Relaxed structures: Hg0.6875Zn0.1875Cd0.125Te/Hg0.375Cd0.625Se0.5625Te0.4375 on CdTe(001)

Each layer is strained to the substrate's lattice, and an alloy is one quasirandom cell.

Bulk Hg0.6875Zn0.1875Cd0.125Te, strained in its (001) plane (2 Cd, 11 Hg, 16 Te and 3 Zn atoms), relaxed in r2SCAN+rVV10:
32
Lattice="9.232 0 0 0 9.232 0 0 0 12.6745" pbc="T T T"
Hg 0.013 0.03 0.758
Hg 4.598 0.034 0.76
Zn 0.025 4.591 0.754
Hg 4.604 4.592 0.76
Te 7.039 4.607 2.239
Te 2.199 4.611 2.277
Te 2.298 0 2.411
Te 6.929 0.006 2.376
Hg 6.971 2.354 3.949
Cd 2.267 2.35 3.961
Hg 2.263 6.876 3.973
Hg 6.972 6.877 3.961
Te 4.614 2.325 5.516
Te 0.005 2.417 5.643
Te 4.611 6.917 5.551
Te 0.01 6.809 5.682
Hg 0.024 0.012 7.16
Hg 4.581 0.02 7.164
Zn 0.026 4.591 7.168
Cd 4.589 4.604 7.165
Te 7.029 4.616 8.609
Te 2.203 4.504 8.713
Te 6.926 9.23 8.745
Te 2.293 0.107 8.845
Zn 2.266 2.348 10.298
Hg 6.965 2.354 10.305
Hg 2.263 6.88 10.29
Hg 6.97 6.878 10.297
Te 4.507 2.321 11.751
Te 0.108 2.416 11.878
Te 4.618 6.923 11.851
Te 0 6.818 11.979

A superlattice of the two layers (18 Cd, 26 Hg, 14 Se, 34 Te and 4 Zn atoms), relaxed in r2SCAN:
96
Lattice="9.232 0 0 0 9.232 0 0 0 36.924" pbc="T T T"
Hg 4.645 0.114 0.737
Zn 0.025 4.482 0.716
Hg 4.608 4.534 0.75
Hg 9.205 0.049 0.756
Te 2.199 4.558 2.238
Te 7.044 4.589 2.223
Te 2.306 0.024 2.334
Te 6.927 0.017 2.396
Hg 6.98 6.849 3.943
Hg 2.271 6.871 3.861
Cd 2.277 2.327 3.952
Hg 6.984 2.376 3.96
Te 4.618 2.317 5.508
Te 4.596 6.922 5.495
Te 0.021 2.399 5.634
Te 0.04 6.803 5.624
Hg 4.568 0.004 7.145
Zn 0.03 4.592 7.124
Cd 4.577 4.62 7.126
Hg 0.031 9.212 7.14
Te 7.031 4.622 8.559
Te 2.199 4.504 8.678
Te 6.927 9.213 8.712
Te 2.292 0.09 8.831
Hg 6.994 2.352 10.249
Zn 2.269 2.347 10.263
Hg 2.26 6.855 10.281
Hg 6.998 6.86 10.275
Te 4.521 2.34 11.693
Te 4.631 6.911 11.812
Te 0.116 2.416 11.851
Te 0.005 6.826 11.977
Hg 4.582 0.05 13.349
Hg 0.026 0.05 13.446
Zn 0.025 4.589 13.41
Hg 4.622 4.59 13.416
Te 2.209 4.608 14.921
Te 7.044 4.588 14.906
Te 6.9 0.014 14.995
Te 2.332 9.217 15.061
Cd 2.305 2.347 16.598
Hg 6.959 2.326 16.623
Hg 2.294 6.852 16.642
Hg 6.959 6.892 16.575
Te 4.612 2.351 18.205
Te 4.634 6.888 18.227
Te 0.029 2.35 18.252
Te 9.229 6.89 18.284
Hg 0.02 0.02 19.829
Cd 4.53 0.018 19.782
Cd 4.616 4.605 19.902
Cd 9.23 4.6 19.952
Se 2.316 0.031 21.28
Se 2.321 4.602 21.295
Se 6.911 4.565 21.317
Te 6.882 0.04 21.366
Hg 2.358 2.306 22.74
Cd 6.916 6.805 22.743
Hg 2.34 6.947 22.69
Cd 6.9 2.419 22.927
Se 0.039 2.362 24.199
Se 4.588 2.343 24.299
Te 0.028 6.909 24.285
Te 4.604 6.886 24.336
Hg 0.004 0.144 25.701
Hg 4.606 0.086 25.813
Hg 0.05 4.516 25.811
Cd 4.483 4.499 25.871
Te 2.27 0.052 27.379
Te 6.957 0.058 27.374
Se 2.275 4.572 27.361
Te 6.913 4.574 27.364
Cd 2.214 6.819 28.802
Cd 2.299 2.421 28.928
Cd 7.024 6.926 28.92
Cd 6.927 2.321 29.054
Se 4.574 2.343 30.36
Se 0.037 2.358 30.355
Se 0.04 6.892 30.365
Te 4.579 6.919 30.368
Hg 0.089 0.025 31.743
Cd 4.479 0.119 31.825
Cd 0.017 4.608 31.795
Cd 4.601 4.528 31.882
Se 2.286 4.584 33.225
Se 6.948 4.551 33.194
Se 2.272 0.052 33.305
Te 6.938 0.064 33.25
Cd 6.955 6.808 34.584
Hg 2.275 6.903 34.645
Hg 2.247 2.358 34.741
Cd 6.97 2.429 34.819
Se 4.612 2.326 36.124
Te 4.631 6.927 36.16
Se 9.23 2.425 36.275
Te 9.216 6.786 36.258
